Relaxed structures: Al0.125Ga0.875As/In0.0625Al0.3125Ga0.625As0.75P0.25 on In0.125Al0.875As(001)

Each layer is strained to the substrate's lattice, and an alloy is one quasirandom cell.

Bulk Al0.125Ga0.875As, strained in its (001) plane (Al0.125Ga0.875As), relaxed in r2SCAN+rVV10:
{"group": "C2", "cell": {"a": 11.436, "b": 11.436, "c": 11.188, "beta": 90.0}, "sites": [["Al", "4c", 0.1251, 0.8748, 0.875], ["As", "2a", 0, 0.25, 0], ["As", "2a", 0, 0.7501, 0], ["As", "2b", 0, 0.2502, 0.5], ["As", "2b", 0, 0.75, 0.5], ["As", "4c", 0.0001, 0.4999, 0.2501], ["As", "4c", 0.0001, 0.9999, 0.7502], ["As", "4c", 0.2499, 0.9999, 0.9999], ["As", "4c", 0.2499, 0.4999, 0.4998], ["As", "4c", 0.25, 0.2502, 0.25], ["As", "4c", 0.25, 0.25, 0.75], ["Ga", "4c", 0.1248, 0.1251, 0.6249], ["Ga", "4c", 0.1249, 0.3749, 0.3751], ["Ga", "4c", 0.1249, 0.3752, 0.8749], ["Ga", "4c", 0.1249, 0.6249, 0.1249], ["Ga", "4c", 0.1251, 0.8752, 0.3751], ["Ga", "4c", 0.1251, 0.1251, 0.1253], ["Ga", "4c", 0.1252, 0.6249, 0.6249]]}

Bulk In0.0625Al0.3125Ga0.625As0.75P0.25, strained in its (001) plane (5 Al, 12 As, 10 Ga, 1 In and 4 P atoms), relaxed in r2SCAN+rVV10:
32
Lattice="8.0865 0 0 0 8.0865 0 0 0 11.0938" pbc="T T T"
Ga 4.022 0.004 0.649
Ga 0.016 4.073 0.633
Ga 0.018 8.055 0.609
Ga 4.02 4.041 0.677
As 6.077 0.076 1.991
As 6.076 3.967 1.998
As 2.003 4.061 2.086
As 2.005 8.068 2.079
Ga 2.013 2.026 3.465
Al 6.072 2.026 3.46
Al 1.975 6.059 3.527
In 6.103 6.061 3.515
As 0 2.033 4.876
As 4.045 2.039 4.878
As 3.945 6.049 4.965
P 0.091 6.051 4.966
Ga 0.02 8.062 6.241
Al 4.034 0.01 6.273
Al 4.033 4.036 6.346
Ga 0.021 4.066 6.302
P 2.01 4.046 7.646
P 6.083 4.057 7.626
As 6.08 8.072 7.634
As 2.014 -0.001 7.655
Ga 2.009 2.072 8.966
Ga 6.077 2.07 8.964
Ga 1.974 6.016 9.016
Al 6.116 6.015 9.011
As 0.012 2.037 10.356
As 4.029 2.039 10.35
P 0.002 6.047 10.374
As 4.042 6.049 10.366

A superlattice of the two layers (11 Al, 43 As, 35 Ga, 2 In and 5 P atoms), relaxed in r2SCAN:
96
Lattice="8.0865 0 0 0 8.0865 0 0 0 33.4224" pbc="T T T"
Ga 4.027 0.019 0.749
Ga 4.029 4.023 0.739
Ga 0.024 4.064 0.711
Al 0.023 8.058 0.715
As 2.015 0.015 2.146
As 6.078 -0.001 2.103
As 2.019 4.027 2.144
As 6.076 4.043 2.103
Ga 2.016 2.021 3.547
Al 6.074 2.02 3.504
Ga 2.026 6.065 3.521
Ga 6.065 6.064 3.504
As 4.056 2.023 4.908
As 8.076 2.022 4.924
As 4.049 6.064 4.911
As 8.084 6.064 4.91
Ga 4.046 0.001 6.307
Ga 4.046 4.043 6.307
Ga 8.085 4.046 6.312
Ga 8.085 8.084 6.312
As 2.023 -0.001 7.703
As 2.024 4.044 7.701
As 6.063 4.044 7.705
As 6.064 8.086 7.707
Ga 2.021 2.023 9.099
Ga 6.065 2.024 9.099
Ga 2.022 6.063 9.097
Ga 6.064 6.063 9.097
As 4.043 2.022 10.495
As 8.085 2.021 10.497
As 4.044 6.064 10.49
As 8.085 6.065 10.491
Ga 4.044 4.047 11.886
Ga 8.082 4.047 11.886
Ga 4.044 8.083 11.886
Al 8.08 8.082 11.885
As 6.063 0 13.286
As 2.021 4.05 13.275
As 6.062 4.042 13.291
As 2.019 8.079 13.268
Ga 2.023 2.019 14.651
Al 6.056 2.018 14.684
Ga 2.023 6.067 14.677
Ga 6.059 6.066 14.684
As 0.015 2.018 16.042
As 4.019 2.02 16.062
As 0.002 6.068 16.079
As 4.035 6.068 16.083
Ga 0.018 4.027 17.448
Ga 0.017 0.016 17.462
Ga 4.014 0.008 17.476
Ga 4.014 4.036 17.464
As 6.065 0.088 18.819
As 6.066 3.956 18.796
As 2.008 4.055 18.891
As 2.008 8.075 18.913
Ga 2.019 2.032 20.285
Al 6.059 2.033 20.28
Al 1.973 6.054 20.332
In 6.101 6.054 20.313
As 4.044 2.043 21.699
As 8.083 2.038 21.678
P 0.088 6.048 21.764
As 3.945 6.046 21.765
Ga 0.019 8.06 23.035
Al 4.033 0.007 23.074
Ga 0.02 4.068 23.102
Al 4.032 4.04 23.151
P 2.009 4.048 24.442
P 6.083 4.059 24.422
As 2.012 8.085 24.449
As 6.08 8.072 24.429
Ga 2.009 2.073 25.757
Ga 6.078 2.071 25.756
Ga 1.974 6.016 25.807
Al 6.116 6.015 25.801
As 0.012 2.039 27.142
As 4.03 2.04 27.138
P 0.002 6.045 27.158
As 4.044 6.048 27.151
Ga 4.023 0.003 28.522
Ga 0.019 4.074 28.513
Ga 0.018 8.053 28.477
Ga 4.025 4.042 28.555
As 6.079 0.076 29.854
As 6.079 3.971 29.881
As 2.005 8.066 29.941
As 2.007 4.063 29.964
Ga 2.01 2.018 31.326
Al 6.08 2.018 31.323
Al 1.975 6.068 31.393
In 6.11 6.073 31.389
As 0.001 2.014 32.743
As 4.045 2.017 32.72
P 0.102 6.066 32.838
As 3.948 6.069 32.824
